Relaxed surfaces of Zr11Sc4GeS30 (C2/m)

Miller indices refer to the conventional cell with roughly a = 19.1 Å, b = 18.4 Å, c = 6.3 Å, beta = 109.6°. A slab's termination, or an adsorbate's site, needn't be the most stable one. Unless it was free, the lattice is the bulk crystal's, which may come from another functional.

A (001) slab (4 Ge, 120 S, 16 Sc and 44 Zr atoms), relaxed in r2SCAN with the first 62 atoms held:
184
Lattice="13.3494 0 0 1.0454 26.6784 0 0 0 27.0268" pbc="T T F"
S 12.391 11.915 11.833
S 12.914 25.254 11.833
S 9.32 1.254 11.906
S 12.877 2.111 11.905
S 10.31 4.777 11.904
S 11.235 8.451 11.937
S 1.618 9.263 11.906
S 5.177 10.115 11.904
S 8.884 10.895 11.937
S 2.614 12.784 11.905
S 9.842 14.593 11.906
S 13.4 15.451 11.905
S 10.833 18.116 11.904
S 11.757 21.79 11.937
S 2.141 22.603 11.906
S 5.699 23.454 11.904
S 9.407 24.234 11.937
S 3.137 26.124 11.905
S 5.719 0.326 11.965
S 3.12 3 11.989
S 6.791 3.883 11.959
S 0.55 5.702 11.965
S 4.146 6.634 11.959
S 6.241 13.665 11.965
S 3.643 16.34 11.989
S 7.314 17.223 11.959
S 1.073 19.041 11.965
S 4.669 19.973 11.959
S 7.938 7.633 12.099
S 8.46 20.972 12.099
Ge 9.336 8.977 13.513
Ge 9.859 22.317 13.513
S 10.734 10.322 14.928
S 11.257 23.661 14.928
S 1.679 1.615 15.038
S 2.202 14.954 15.038
S 11.358 0.732 15.068
S 5.272 2.504 15.122
S 8.83 3.361 15.12
S 12.43 4.289 15.062
S 2.708 5.17 15.122
S 9.788 7.059 15.09
S 13.495 7.839 15.122
S 3.705 8.691 15.12
S 7.437 9.504 15.09
S 1.176 11.321 15.068
S 4.773 12.253 15.062
S 8.362 13.178 15.122
S 11.881 14.071 15.068
S 5.795 15.843 15.122
S 9.352 16.701 15.12
S 12.953 17.628 15.062
S 3.231 18.509 15.122
S 10.311 20.399 15.09
S 14.018 21.179 15.122
S 4.227 22.031 15.12
S 7.96 22.843 15.09
S 1.699 24.66 15.068
S 5.295 25.592 15.062
S 8.885 26.517 15.122
S 6.281 6.04 15.193
S 6.804 19.379 15.193
Ge 8.252 20.775 7.76
S 9.736 22.198 8.933
S 0.075 0.077 9.019
S 10.849 2.749 9.037
S 9.286 8.926 8.995
S 12.953 9.772 9.036
S 3.171 10.734 9.039
S 10.275 12.556 9.037
S 0.602 13.411 9.018
S 11.352 16.093 9.045
S 13.448 23.123 9.048
S 3.696 24.052 9.044
S 10.803 25.877 9.045
S 3.673 0.962 9.106
S 7.215 1.819 9.096
S 1.106 3.632 9.109
S 8.205 5.423 9.123
S 11.914 6.306 9.1
S 2.096 7.139 9.1
S 5.738 7.986 9.121
S 6.761 11.658 9.09
S 4.197 14.305 9.105
S 7.757 15.159 9.11
S 1.631 16.974 9.103
S 8.723 18.813 9.093
S 12.417 19.64 9.103
S 2.628 20.495 9.106
S 6.311 21.321 9.098
S 7.291 24.978 9.111
S 4.666 4.487 9.164
S 5.207 17.844 9.18
Sc 10.835 10.411 10.292
Zr 11.327 0.657 10.449
Sc 9.805 6.905 10.4
Sc 7.281 9.519 10.397
Zr 11.894 13.932 10.426
Sc 11.42 23.826 10.365
Zr 1.59 24.687 10.423
Zr 1.594 1.548 10.494
Zr 8.789 3.405 10.464
Zr 12.353 4.236 10.505
Zr 13.454 7.761 10.51
Zr 3.737 8.648 10.46
Zr 1.072 11.286 10.453
Zr 4.696 12.169 10.509
Zr 8.263 13.093 10.498
Zr 2.123 14.863 10.494
Zr 9.345 16.6 10.547
Zr 12.891 17.536 10.505
Sc 10.368 20.196 10.494
Zr 13.957 21.078 10.488
Zr 4.139 22.03 10.55
Sc 7.763 22.918 10.494
Zr 5.224 25.544 10.499
Zr 8.802 26.504 10.5
Zr 5.198 2.454 10.59
Zr 2.645 5.106 10.586
Sc 6.179 5.945 10.573
Zr 5.716 15.763 10.581
Zr 3.16 18.425 10.587
Sc 6.683 19.261 10.653
Zr 12.951 2.161 16.437
Sc 12.512 12.033 16.374
Zr 2.685 12.869 16.44
Zr 13.478 15.53 16.445
Zr 3.2 26.187 16.441
Zr 5.796 0.379 16.522
Zr 3.206 3.067 16.533
Zr 10.393 4.79 16.527
Zr 0.621 5.75 16.528
Sc 11.431 8.376 16.533
Zr 1.706 9.264 16.477
Zr 5.238 10.216 16.538
Sc 8.827 11.098 16.533
Zr 6.303 13.757 16.522
Zr 9.85 14.693 16.48
Zr 3.722 16.431 16.533
Zr 10.932 18.201 16.528
Zr 1.149 19.125 16.518
Zr 5.741 23.533 16.517
Sc 13.015 25.349 16.454
Zr 9.361 1.211 16.563
Zr 6.822 3.959 16.578
Zr 4.255 6.607 16.604
Zr 7.301 17.362 16.6
Zr 4.773 20.008 16.574
Sc 11.914 21.775 16.63
Zr 2.108 22.646 16.566
Sc 9.389 24.389 16.627
Sc 7.774 7.467 16.662
Sc 8.359 20.883 16.734
S 0.638 13.45 17.847
S 0.134 0.129 17.863
S 3.694 0.983 17.918
S 10.934 2.796 17.931
S 1.127 3.653 17.921
S 11.903 6.316 17.916
S 12.884 9.973 17.929
S 3.217 10.798 17.921
S 6.778 11.654 17.924
S 10.471 12.481 17.934
S 4.215 14.32 17.923
S 11.438 16.135 17.917
S 1.648 16.988 17.921
S 12.434 19.636 17.937
S 13.457 23.308 17.906
S 3.749 24.155 17.926
S 7.28 24.987 17.926
S 10.99 25.871 17.904
S 7.3 1.867 17.989
S 4.725 4.538 18.008
S 8.392 5.417 17.981
S 2.149 7.242 17.983
S 5.747 8.171 17.979
S 7.842 15.201 17.982
S 5.243 17.883 18.009
S 8.92 18.738 17.99
S 2.674 20.559 17.988
S 6.241 21.521 17.991
S 9.909 22.368 18.032
S 9.459 9.096 18.094
Ge 10.942 10.519 19.267

A (351) slab (5 Ge, 150 S, 20 Sc and 55 Zr atoms), relaxed in r2SCAN:
230
Lattice="13.2883 0 0 6.2673 30.9383 0 0 0 25.6855" pbc="T T F"
S 16.678 25.616 6.629
S 9.107 3.054 6.82
S 12.097 5.206 6.98
S 4.855 9.441 7.042
S 1.812 7.36 7.101
S 10.949 13.646 7.066
S 6.116 27.984 7.129
S 5.939 1.218 7.16
S 7.838 11.596 7.158
S 14.341 16.916 7.223
S 7.073 20.001 7.247
S 9.117 30.153 7.202
S 3.737 4.555 7.365
S 6.813 6.681 7.367
S 9.819 8.825 7.437
S 13.49 24.081 7.386
S 10.929 0.301 7.539
S 0.701 2.423 7.471
S 12.813 10.807 7.547
S 15.742 13.444 7.509
S 10.033 22.167 7.502
Sc 16.122 23.496 7.471
Zr 11.433 2.93 7.586
Zr 1.177 5.045 7.605
Zr 4.198 7.13 7.587
Zr 7.218 9.259 7.644
S 5.79 15.366 7.632
S 13.982 29.293 7.577
Zr 8.32 0.881 7.654
Zr 10.2 11.404 7.695
Sc 13.216 13.21 7.687
S 14.888 20.934 7.72
S 10.987 27.367 7.709
Sc 3.285 15.802 7.832
S 4.006 18.286 7.759
S 5.218 23.015 7.812
S 8.076 25.255 7.83
Zr 5.579 25.705 7.756
Zr 11.455 29.941 7.849
S 8.959 17.263 7.897
S 11.848 19.328 7.945
Sc 12.346 21.779 7.935
Zr 8.463 27.878 7.859
Zr 6.515 17.775 8.031
Ge 15.158 18.704 8.128
Zr 9.379 19.924 8.123
Ge 13.671 24.294 9.57
S 6.428 3.924 9.924
Zr 3.921 4.295 9.898
Zr 6.935 6.385 9.856
Zr 9.963 8.53 9.939
Zr 11.02 0.22 10
Zr 0.804 2.304 9.983
S 11.514 2.802 10.035
S 1.331 4.865 10.038
S 9.492 6.04 9.951
S 4.388 6.909 10.011
S 12.499 8.182 10.049
S 2.241 10.387 10.019
Zr 2.671 12.997 10.017
S 15.819 23.751 10.007
Sc 14.258 29.218 10.049
S 8.485 0.775 10.1
S 3.291 1.866 10.086
S 7.394 8.993 10.069
Zr 12.926 10.694 10.052
S 10.386 11.129 10.147
S 5.247 12.474 10.078
S 13.422 13.229 10.145
Zr 5.876 14.913 10.182
S 5.438 25.656 10.226
Sc 11.006 27.174 10.212
S 6.51 30.753 10.226
S 8.413 14.518 10.272
S 3.343 15.444 10.278
S 14.518 18.803 10.343
Zr 5.172 23.089 10.306
S 13.515 26.395 10.346
S 8.492 27.795 10.309
S 16.674 28.702 10.324
S 11.68 29.69 10.331
S 11.488 16.486 10.446
Zr 8.989 17.003 10.407
S 6.454 17.514 10.448
Sc 11.927 18.885 10.405
S 12.738 22.401 10.381
Zr 8.035 25.291 10.406
S 4.302 20.712 10.482
Sc 15.146 21.283 10.496
S 9.492 19.57 10.561
S 7.559 22.709 10.55
S 10.442 24.792 10.604
S 3.994 4.42 12.433
S 6.976 6.407 12.436
Sc 6.482 3.938 12.502
Zr 9.446 5.94 12.511
S 9.987 8.487 12.523
Zr 2.249 10.209 12.468
S 0.75 2.405 12.577
Zr 12.49 8.047 12.635
S 13.05 10.601 12.63
S 2.769 12.722 12.62
S 14.001 29.227 12.65
S 10.986 0.378 12.655
Sc 3.246 2.08 12.652
S 8.989 3.47 12.719
S 1.773 7.698 12.707
S 7.859 11.891 12.722
Zr 5.298 12.299 12.657
S 5.887 14.822 12.735
S 11.992 5.566 12.801
S 4.754 9.804 12.765
Zr 8.432 14.386 12.843
S 11.152 27.518 12.808
Ge 11.565 29.856 12.843
Zr 6.412 30.904 12.793
S 5.711 1.255 12.877
S 12.11 18.969 12.92
S 4.871 23.207 12.885
Zr 16.718 28.807 12.893
S 10.977 13.951 12.95
Zr 11.566 16.474 13.029
S 9.004 16.882 12.964
S 15.09 21.075 12.979
S 7.874 25.303 12.966
Sc 13.617 26.692 13.034
S 5.877 28.395 13.031
S 9.13 30.484 13.036
S 14.094 16.051 13.066
S 3.814 18.172 13.056
Zr 4.373 20.725 13.051
S 16.113 26.368 13.108
Zr 14.614 18.564 13.217
S 6.877 20.286 13.163
S 9.887 22.366 13.249
Zr 7.417 22.833 13.174
Sc 10.381 24.834 13.184
S 12.869 24.353 13.252
S 6.421 3.981 15.081
S 9.304 6.064 15.135
S 7.371 9.203 15.125
Sc 1.717 7.49 15.189
S 12.561 8.061 15.204
S 10.41 11.259 15.237
S 5.375 12.287 15.24
S 3.349 2.378 15.339
Zr 8.828 3.482 15.28
S 4.125 6.372 15.304
Sc 4.936 9.888 15.281
S 2.345 9.97 15.342
Zr 7.874 11.77 15.279
S 0.189 0.071 15.361
S 8.371 0.978 15.377
Zr 11.692 5.684 15.38
S 13.521 13.329 15.408
S 8.45 14.255 15.413
S 11.45 30.021 15.354
Sc 5.857 1.599 15.474
S 11.425 3.117 15.459
Zr 10.988 13.86 15.503
S 3.441 15.544 15.541
S 6.477 17.644 15.539
S 16.62 28.958 15.46
S 11.616 16.299 15.608
Zr 3.937 18.078 15.634
S 9.47 19.78 15.616
S 4.365 20.591 15.636
S 15.532 23.908 15.648
S 13.572 26.907 15.599
S 8.378 27.998 15.585
Sc 8.873 30.494 15.637
S 1.044 5.022 15.679
Zr 14.192 15.776 15.668
S 14.623 18.386 15.667
Zr 6.901 20.243 15.747
S 12.475 21.864 15.675
S 7.371 22.733 15.735
S 5.349 25.971 15.65
Zr 16.06 26.469 15.703
Zr 5.844 28.553 15.685
Zr 9.929 22.388 15.83
Zr 12.942 24.478 15.787
S 10.435 24.849 15.761
Ge 3.192 4.479 16.115
Zr 7.485 8.849 17.562
Ge 14.993 10.069 17.557
S 5.015 9.445 17.741
Zr 10.349 10.998 17.655
Zr 8.401 0.895 17.827
Sc 4.518 6.994 17.75
S 7.904 11.509 17.788
Zr 11.676 29.77 17.836
Zr 11.284 3.068 17.929
S 8.787 3.518 17.855
S 11.645 5.758 17.874
S 12.857 10.487 17.927
Sc 13.578 12.971 17.853
S 5.876 1.405 17.976
S 1.975 7.838 17.965
Sc 3.647 15.563 17.998
Zr 6.664 17.369 17.99
Zr 9.646 19.514 18.042
Zr 8.544 27.892 18.032
S 11.074 13.406 18.054
S 4.051 17.966 18.139
Zr 12.665 21.643 18.099
Zr 15.686 23.728 18.08
Zr 5.43 25.843 18.1
S 5.934 28.472 18.147
S 9.149 30.418 18.109
Sc 14.03 5.277 18.215
S 6.831 6.605 18.183
S 14.41 15.329 18.177
S 7.045 19.948 18.249
S 16.163 26.35 18.214
S 3.373 4.692 18.299
S 10.05 22.092 18.319
S 13.126 24.218 18.321
S 9.791 8.772 18.438
S 2.522 11.857 18.463
S 9.025 17.177 18.528
S 10.925 27.555 18.525
S 14.013 29.558 18.483
S 10.747 0.789 18.556
S 5.914 15.127 18.62
S 12.008 19.332 18.643
S 15.051 21.413 18.585
S 18.055 23.567 18.705
S 7.756 25.719 18.865
S 13.474 3.157 19.057

A (001) slab (2 Ge, 60 S, 8 Sc and 22 Zr atoms), relaxed in r2SCAN with the first 46 atoms held:
92
Lattice="13.3494 0 0 -0.5227 13.3392 0 0 0 25.6125" pbc="T T F"
S 0.958 11.915 10.419
S 4.03 1.254 10.492
S 0.472 2.111 10.491
S 6.558 3.883 10.545
S 3.039 4.777 10.49
S 9.203 6.634 10.545
S 2.115 8.451 10.522
S 11.732 9.263 10.492
S 8.173 10.115 10.49
S 4.465 10.895 10.522
S 10.735 12.784 10.491
S 7.631 0.326 10.55
S 10.229 3 10.575
S 12.8 5.702 10.55
S 5.412 7.633 10.685
Ge 4.013 8.977 12.099
S 2.615 10.322 13.513
S 11.67 1.615 13.624
S 0.919 4.289 13.648
S 8.577 12.253 13.648
S 1.991 0.732 13.653
S 8.077 2.504 13.708
S 4.52 3.361 13.706
S 10.641 5.17 13.708
S 3.562 7.059 13.676
S -0.146 7.839 13.708
S 9.645 8.691 13.706
S 5.912 9.504 13.676
S 12.173 11.321 13.653
S 4.988 13.178 13.708
S 7.069 6.04 13.779
Zr 0.387 2.174 15.029
Sc 0.84 12.029 14.959
Zr 10.67 12.868 15.029
Zr 7.577 0.401 15.106
Zr 4.017 1.328 15.086
Zr 10.15 3.077 15.106
Zr 2.933 4.826 15.125
Zr 12.722 5.752 15.106
Sc 1.908 8.388 15.106
Zr 11.657 9.273 15.086
Zr 8.12 10.22 15.125
Sc 4.519 11.105 15.106
Zr 6.563 3.98 15.183
Zr 9.107 6.625 15.183
Sc 5.587 7.464 15.253
S 13.277 0.07 7.611
S 2.5 2.75 7.625
S 4.064 8.928 7.578
S 0.4 9.773 7.623
S 10.177 10.733 7.625
S 3.077 12.557 7.623
S 9.676 0.963 7.692
S 6.134 1.816 7.684
S 12.244 3.633 7.692
S 8.685 4.486 7.748
S 5.145 5.423 7.71
S 1.436 6.308 7.685
S 11.253 7.139 7.684
S 7.61 7.986 7.71
S 6.58 11.657 7.685
Sc 2.515 10.418 8.881
Zr 2.014 0.624 9.033
Zr 4.56 3.392 9.047
Sc 3.544 6.902 8.984
Zr 9.616 8.65 9.047
Sc 6.068 9.527 8.984
Zr 12.283 11.302 9.033
Zr 11.756 1.532 9.068
Zr 0.997 4.226 9.085
Zr -0.108 7.759 9.091
Zr 8.643 12.177 9.085
Zr 5.069 13.144 9.091
Zr 8.152 2.443 9.172
Zr 10.705 5.098 9.172
Sc 7.172 5.94 9.157
S 13.235 0.11 16.438
S 9.66 0.984 16.51
S 2.427 2.789 16.515
S 12.222 3.648 16.51
S 1.438 6.316 16.51
S 0.462 9.975 16.523
S 10.135 10.805 16.515
S 6.572 11.655 16.51
S 2.878 12.487 16.523
S 6.033 1.862 16.575
S 8.632 4.536 16.598
S 4.959 5.413 16.568
S 11.202 7.238 16.575
S 7.613 8.172 16.568
S 3.887 9.099 16.675
Ge 2.42 10.509 17.865

A (100) slab (2 Ge, 60 S, 8 Sc and 22 Zr atoms), relaxed in r2SCAN with the first 52 atoms held:
92
Lattice="6.4099 0 0 0 18.5057 0 0 0 33.017" pbc="T T F"
Ge 6.283 0 11.995
Sc 3.078 1.884 11.995
Zr 3.078 5.541 11.995
Zr 3.078 9.253 11.995
Zr 3.078 12.965 11.995
Sc 3.078 16.622 11.995
S 4.284 0 13.325
S 1.005 1.696 13.482
S 4.008 3.703 13.51
S 0.973 5.524 13.487
S 4.01 7.403 13.508
S 0.957 9.253 13.46
S 4.01 11.102 13.508
S 0.973 12.981 13.487
S 4.008 14.803 13.51
S 1.005 16.81 13.482
Zr 1.985 3.742 15.012
Zr 1.893 7.418 14.981
Zr 1.893 11.088 14.981
Zr 1.985 14.764 15.012
Sc 2.075 0 15.135
S 2.967 1.908 16.49
S 6.316 3.697 16.545
S 2.917 5.556 16.472
S 6.267 7.345 16.527
S 2.842 9.253 16.464
S 6.267 11.161 16.527
S 2.917 12.95 16.472
S 6.316 14.809 16.545
S 2.967 16.598 16.49
S 6.391 0 16.553
Sc 0.749 9.253 17.882
Zr 0.93 1.835 18.036
Zr 0.839 5.511 18.005
Zr 0.839 12.994 18.005
Zr 0.93 16.671 18.036
S 5.224 1.849 19.509
S 1.851 3.729 19.53
S 5.225 5.55 19.507
S 1.819 7.557 19.535
S 1.819 10.949 19.535
S 5.225 12.956 19.507
S 1.851 14.777 19.53
S 5.224 16.656 19.509
S 1.867 0 19.557
S 4.949 9.253 19.692
Zr 6.156 0 21.022
Zr 6.156 3.712 21.022
Sc 6.156 7.369 21.022
Ge 2.951 9.253 21.022
Sc 6.156 11.137 21.022
Zr 6.156 14.794 21.022
S 3.307 9.227 7.347
S 3.552 12.89 7.313
S 3.413 1.936 7.365
S 3.332 5.588 7.351
S 5.015 16.619 8.003
Zr 3.804 3.767 8.924
Zr 3.758 7.37 8.934
Zr 3.813 10.966 8.913
Sc 4.044 0.311 8.962
Zr 4.072 14.466 9.014
S 5.346 16.545 10.109
S 5.018 9.242 10.346
S 5.127 1.987 10.384
S 5.016 5.617 10.354
S 5.126 12.799 10.437
S 2.109 14.737 10.398
S 1.963 3.744 10.517
S 1.916 7.417 10.541
S 1.956 11.089 10.502
S 2.168 18.445 10.468
S 0.908 1.836 22.476
S 0.861 5.509 22.5
S 0.656 9.314 22.549
S 0.868 16.67 22.515
S 4.107 7.266 22.633
S 0.715 13.021 22.619
S 4.108 14.96 22.58
S 4.215 0.011 22.671
S 4.218 3.636 22.663
S 3.888 11.214 22.908
Zr 5.162 13.293 24.003
Zr 5.476 1.883 24.083
Zr 5.43 5.486 24.093
Sc 5.189 8.942 24.055
Zr 5.421 16.793 24.104
S 4.219 11.14 25.014
S 5.927 0.026 25.67
S 5.902 3.665 25.666
S 5.821 7.317 25.652
S 5.682 14.869 25.704

A (24-1) slab (3 Ge, 90 S, 12 Sc and 33 Zr atoms), relaxed in r2SCAN with the first 61 atoms held:
138
Lattice="16.1868 0 0 -6.3639 17.9821 0 0 0 28.7176" pbc="T T F"
Zr 11.009 8.683 11.955
S -1.886 16.589 12.018
Zr -1.751 7.303 12.15
Zr 1.676 5.924 12.346
S 8.208 16 12.283
S 1.627 15.133 12.38
S 4.994 13.725 12.647
S -4.917 14.551 12.583
Zr 5.088 4.455 12.664
S -1.268 13.116 12.724
Zr 8.457 2.993 12.878
S 2.14 11.652 12.937
S 8.505 12.343 13
Zr 11.907 1.622 13.106
S 5.565 10.246 13.122
S 11.802 10.778 13.16
Sc 15.263 0.289 13.34
S 8.879 8.785 13.369
S -0.976 9.415 13.382
S 2.48 8.023 13.615
Sc -3.856 16.676 13.649
S 12.342 7.308 13.655
S -0.41 5.939 13.86
S 5.872 6.518 13.858
Zr -0.454 15.225 13.908
Ge 9.325 14.515 13.99
S 2.956 4.529 14.122
S 9.238 5.108 14.12
Zr 2.918 13.804 14.071
S 12.672 3.739 14.325
Sc 6.319 12.354 14.331
S 6.348 3.024 14.364
S 9.804 1.632 14.597
S -0.051 2.262 14.611
Sc 9.751 10.758 14.639
S 13.213 0.269 14.82
S 3.263 0.801 14.858
Zr -3.08 9.425 14.874
S 10.146 16.686 14.98
S 0.324 17.377 15.043
Zr 0.371 8.054 15.102
Zr 3.74 6.592 15.315
S -2.53 15.304 15.332
S 3.732 15.913 15.255
S 7.381 14.478 15.397
Zr 7.151 5.123 15.634
S 0.837 13.896 15.6
S 10.443 13.029 15.697
Zr 10.578 3.744 15.829
Zr 14.005 2.364 16.024
S 4.35 12.44 15.962
S -2.23 11.573 16.058
Zr 1.23 0.896 16.343
S 1.137 10.165 16.326
S 7.412 10.992 16.262
S 11.061 9.556 16.403
S -1.718 8.092 16.615
Zr -1.765 17.415 16.557
S 4.647 8.783 16.679
S 1.707 6.687 16.801
Zr 1.686 16.044 16.785
S 10.748 7.486 7.4
S -1.802 6.566 7.545
S 1.555 5.077 7.812
S 8.479 1.987 8.363
S 11.831 0.526 8.619
S 4.462 2.427 8.966
Zr 12.531 6.911 9.05
S 8.553 16.626 8.978
Zr 9.164 7.949 9.179
Zr -0.3 5.657 9.252
S -4.005 15.524 9.322
S -0.718 13.818 9.46
Sc 2.777 4.153 9.627
S 2.666 12.389 9.67
Sc 6.764 2.361 9.954
S 6.28 11.617 9.995
Zr 9.973 1.139 10.084
S 6.921 8.097 10.069
S 9.801 10.073 10.141
Ge -3.237 17.563 10.191
S -3 8.832 10.432
Zr 6.836 17.561 10.371
S 13.715 5.331 10.697
S 10.411 6.549 10.701
S 0.424 7.52 10.698
Sc 10.142 15.995 10.704
S 0.759 3.992 11.022
S 3.816 5.943 10.962
Sc -2.485 14.36 10.984
S 4.253 2.325 11.084
S 7.19 4.457 11.197
Zr 0.858 13.101 11.161
S 10.623 3.117 11.394
Zr 4.282 11.761 11.412
Zr 7.451 10.09 11.458
S 7.833 0.895 11.611
S 13.994 1.589 11.555
S 1.294 0.084 11.719
S 4.722 17.528 11.847
S 8.138 7.092 16.835
S 5.042 5.163 17.048
Sc 5.187 14.886 17.11
S 11.381 5.711 17.209
S 8.436 3.592 17.305
Sc 8.485 13.003 17.287
S 11.845 2.186 17.495
S -1.42 4.314 17.478
Zr 11.859 11.575 17.575
S 15.215 0.757 17.746
S 1.958 2.83 17.676
Zr -1.038 10.107 17.844
Ge 5.615 11.493 17.776
S 8.616 0.229 17.92
S 5.302 1.472 17.963
Sc 2.13 8.779 18.025
S -3.941 17.273 18.028
Sc 6.166 6.997 18.27
S -0.487 15.938 18.305
S 2.968 14.743 18.548
S 5.766 16.813 18.595
Zr 9.236 5.488 18.677
S 6.482 13.439 18.711
S 4.474 8.704 18.816
Zr 12.568 4.063 18.887
S 10.104 12.39 18.995
Zr -0.277 2.648 19.134
S -2.882 10.732 19.327
Zr 3.124 1.202 19.408
Zr 3.563 16.901 19.487
S 0.442 9.293 19.606
Zr 0.145 17.914 19.634
S 7.392 6.145 20.112
S 10.697 4.565 20.383
S 14.025 3.101 20.601
S 1.304 1.903 20.863
S 4.629 0.279 21.112
S 1.965 17.456 21.259

A (24-1) slab (5 Ge, 150 S, 20 Sc and 55 Zr atoms), relaxed in r2SCAN with the first 62 atoms held:
230
Lattice="16.1868 0 0 -6.3639 17.9821 0 0 0 36.0753" pbc="T T F"
Zr 7.151 5.123 15.634
S 0.837 13.896 15.6
S 10.443 13.029 15.697
Zr 10.578 3.744 15.829
Zr 14.005 2.364 16.024
S 4.35 12.44 15.962
S -2.23 11.573 16.058
Zr 1.23 0.896 16.343
S 1.137 10.165 16.326
S 7.412 10.992 16.262
S 11.061 9.556 16.403
S -1.718 8.092 16.615
Zr -1.765 17.415 16.557
S 4.647 8.783 16.679
S 1.707 6.687 16.801
S 7.944 7.218 16.839
Zr 1.686 16.044 16.785
S 5.022 5.225 17.048
Sc 5.042 14.711 17.019
S 11.353 5.856 17.061
S 8.485 3.748 17.333
S -1.378 4.463 17.294
Sc 8.473 13.116 17.327
S 11.918 2.38 17.539
S 2.014 2.958 17.536
Zr 11.875 11.665 17.587
Ge 5.468 10.955 17.669
S 15.285 0.97 17.801
S 5.381 1.548 17.799
Zr -0.94 10.245 17.75
S 8.814 0.18 18.004
Sc 2.462 8.794 18.01
S -3.874 17.447 18.043
Sc 5.893 7.199 18.318
S -0.418 16.054 18.276
S 5.914 16.685 18.29
S 2.991 14.692 18.498
S 9.228 15.223 18.537
Zr 9.249 5.866 18.552
S 6.288 13.126 18.659
S -3.534 13.818 18.722
Zr 12.7 4.495 18.781
S -0.126 12.353 18.934
Zr -0.118 3.032 18.994
S 9.798 11.745 19.011
S 3.523 10.918 19.076
Zr 3.294 1.564 19.313
S -3.021 10.337 19.279
S 6.585 9.47 19.376
Zr 6.721 0.184 19.508
S 0.492 8.881 19.641
S 10.099 8.014 19.737
Zr 3.784 16.787 19.703
S 3.554 7.432 19.94
S 13.466 6.606 20.005
Zr 7.195 15.318 20.022
S 7.203 5.997 20.082
Zr 10.564 13.856 20.235
S 10.611 4.533 20.294
S 0.789 5.224 20.358
S 14.036 3.127 20.48
Zr -2.172 12.485 20.464
S 10.879 7.75 7.329
S -1.697 6.854 7.51
S 1.623 5.267 7.751
S 8.521 2.227 8.302
S 11.893 0.833 8.542
S 4.455 2.503 8.913
Zr 12.636 7.146 9.022
Zr 9.29 8.129 9.089
S 8.392 16.427 9.065
Zr -0.219 5.872 9.201
S -4.034 15.47 9.41
S -0.805 13.724 9.506
Sc 2.846 4.326 9.559
S 2.711 12.652 9.623
S 6.953 8.324 9.761
Sc 6.775 2.568 9.888
S 6.373 11.949 9.907
Zr 9.972 1.346 10.022
S 9.859 10.259 10.102
Ge -3.216 17.501 10.249
Zr 6.736 17.695 10.254
S -2.96 9.046 10.444
S 13.781 5.513 10.611
S 10.484 6.739 10.636
S 0.482 7.716 10.678
Sc 10.083 15.951 10.745
S 3.848 6.188 10.847
S 0.824 4.167 10.941
S 4.313 2.511 11.038
S 7.343 4.64 11.11
Sc -2.529 14.232 11.073
Zr 7.438 10.229 11.216
Zr 0.887 13.185 11.164
Zr 4.365 12.043 11.321
S 10.697 3.205 11.43
S 7.845 1.049 11.506
S 14.03 1.538 11.603
S 1.26 0.051 11.721
S 4.681 17.575 11.704
Zr 11.006 8.884 12.005
S -1.867 16.462 12.044
Zr -1.708 7.484 12.12
Zr 1.709 6.09 12.323
S 1.607 15.214 12.387
S 8.156 15.899 12.411
Zr 5.225 4.807 12.469
S -4.982 14.526 12.592
S 5.034 13.928 12.723
S 5.503 10.325 12.847
S -1.19 13.019 12.808
Zr 8.508 3.093 12.876
S 2.215 11.733 12.879
S 8.488 12.343 13.003
Zr 11.927 1.568 13.127
S 8.832 8.948 13.19
S 11.826 10.891 13.223
Sc 15.31 0.201 13.403
S -0.95 9.513 13.428
S 12.373 7.387 13.559
S 2.505 8.125 13.667
Sc -3.905 16.697 13.668
S -0.403 6.021 13.751
S 3.069 4.621 13.935
S 5.94 6.691 13.904
Ge 9.185 14.405 13.856
Zr -0.546 15.158 13.936
Zr 2.888 13.792 14.109
S 6.307 3.163 14.162
S 9.268 5.169 14.154
S 12.667 3.726 14.317
Sc 6.311 12.318 14.317
S 9.777 1.652 14.543
S -0.073 2.272 14.606
Sc 9.715 10.783 14.665
S 13.187 0.255 14.835
S 3.285 0.809 14.838
Zr -3.078 9.452 14.91
S 0.303 17.349 15.04
Zr 0.378 8.082 15.122
S 10.195 16.744 15.098
Zr 3.752 6.626 15.316
S 3.722 15.931 15.269
S 7.343 14.444 15.436
S -2.589 15.304 15.371
S 4.109 3.662 20.546
S 1.175 1.688 20.737
Sc 1.151 11.115 20.702
S 7.52 2.267 20.813
S 4.628 0.195 21.017
Sc 4.597 9.536 21.003
S 10.983 0.768 21.183
Zr 8.01 8.091 21.227
S 1.665 16.732 21.178
Ge 1.665 7.282 21.421
S 5.008 15.225 21.431
S 7.856 17.333 21.382
Zr 11.443 6.698 21.452
S -4.835 15.953 21.529
Sc -1.393 5.226 21.737
S 8.449 13.839 21.692
S -1.378 14.554 21.774
S -4.283 12.471 21.931
Sc 2.011 3.696 22.02
S -0.913 11.059 22.147
S 2.022 13.062 22.075
Zr 5.378 2.334 22.229
S 2.415 9.531 22.312
S 5.33 11.601 22.333
Zr 8.785 0.81 22.475
S 8.698 10.234 22.458
S 5.909 8.097 22.652
S 12.153 8.84 22.668
S -0.296 7.351 22.819
S 9.281 6.709 22.915
Zr 5.713 17.109 22.874
S 2.77 5.995 23.009
Zr 9.264 15.908 22.996
Zr -3.49 14.567 23.198
S 12.827 5.481 23.33
Zr -0.097 13.097 23.453
S -0.164 3.819 23.611
S 6.247 4.304 23.674
S 3.279 2.333 23.771
Zr 3.25 11.615 23.757
S 6.598 0.681 23.917
S 9.439 2.848 23.865
Zr 6.62 10.153 23.948
Zr 10.084 8.828 24.07
S 3.588 17.233 24.221
S 12.938 1.422 24.295
S -6.053 17.854 24.34
Sc -2.572 7.782 24.546
S 7.139 15.776 24.489
S 10.52 14.335 24.645
Sc 0.817 5.887 24.654
S -2.75 16.465 24.69
S -2.31 12.922 24.851
S 0.629 14.999 24.974
Zr 4.196 4.163 25.125
Ge 14.105 4.281 25.063
S 1.036 11.424 25.133
S 3.961 13.501 25.186
Zr 7.315 2.531 25.34
S 10.586 10.983 25.335
S 4.425 9.944 25.398
S 7.283 12.161 25.44
Sc 10.5 1.311 25.471
S 7.915 8.633 25.64
Sc 8.141 17.654 25.755
S 11.377 7.529 25.873
S -1.233 6.212 26.043
S -2.032 9.621 26.095
Zr -4.933 16.179 26.102
S 2.525 5.407 26.317
Zr -1.602 14.737 26.324
S 12.822 1.415 26.422
Zr 1.718 13.265 26.605
S 5.399 3.037 26.832
Zr 11.896 9.674 26.881
Zr 5.104 11.802 26.856
Zr 8.486 10.571 27.037
S 8.758 1.644 27.062
S 9.39 16.755 27.557
S -3.496 15.2 27.803
S -0.192 13.706 28.041
S 3.258 12.428 28.321
S 6.603 10.826 28.532
S 10.301 10.087 28.672
